Relaxed surfaces of MoTe (P63/m)

Miller indices refer to the conventional cell with roughly a = 16.3 Å, c = 4.6 Å. A slab's termination, or an adsorbate's site, needn't be the most stable one. Unless it was free, the lattice is the bulk crystal's, which may come from another functional.

A (11-20) slab (24 Mo and 24 Te atoms), relaxed in r2SCAN:
48
Lattice="4.5659 0 0 0 28.2289 0 0 0 29.0298" pbc="T T F"
Te 1.141 8.694 7.336
Te 1.141 17.996 7.35
Te 3.424 21.117 8.233
Te 3.424 11.797 8.267
Mo 3.424 9.085 9.004
Mo 3.424 18.42 9.01
Mo 1.141 10.553 9.44
Mo 1.141 19.886 9.425
Te 3.424 6.333 9.559
Te 3.424 15.672 9.603
Mo 1.141 7.975 10.048
Mo 1.141 17.32 10.075
Mo 3.424 10.899 10.927
Mo 3.424 20.267 10.908
Te 1.141 12.538 11.426
Te 1.141 21.913 11.374
Mo 3.424 8.324 11.539
Mo 3.424 17.69 11.553
Mo 1.141 9.782 11.982
Mo 1.141 19.169 11.969
Te 1.141 7.071 12.71
Te 1.141 16.467 12.75
Te 3.424 10.182 13.645
Te 3.424 19.584 13.632
Te 1.141 3.933 15.384
Te 1.141 22.76 15.398
Te 3.424 7.043 16.32
Te 3.424 25.876 16.279
Mo 3.424 4.332 17.048
Mo 3.424 23.175 17.061
Mo 1.141 5.791 17.491
Mo 1.141 24.654 17.476
Te 3.424 1.576 17.604
Te 3.424 20.431 17.656
Mo 1.141 3.216 18.102
Mo 1.141 22.076 18.121
Mo 3.424 6.139 18.981
Mo 3.424 25.023 18.955
Te 1.141 26.671 19.427
Te 1.141 7.781 19.47
Mo 3.424 3.562 19.59
Mo 3.424 22.457 19.604
Mo 1.141 5.029 20.025
Mo 1.141 23.923 20.02
Te 1.141 2.317 20.763
Te 1.141 21.227 20.797
Te 3.424 5.42 21.694
Te 3.424 24.348 21.68
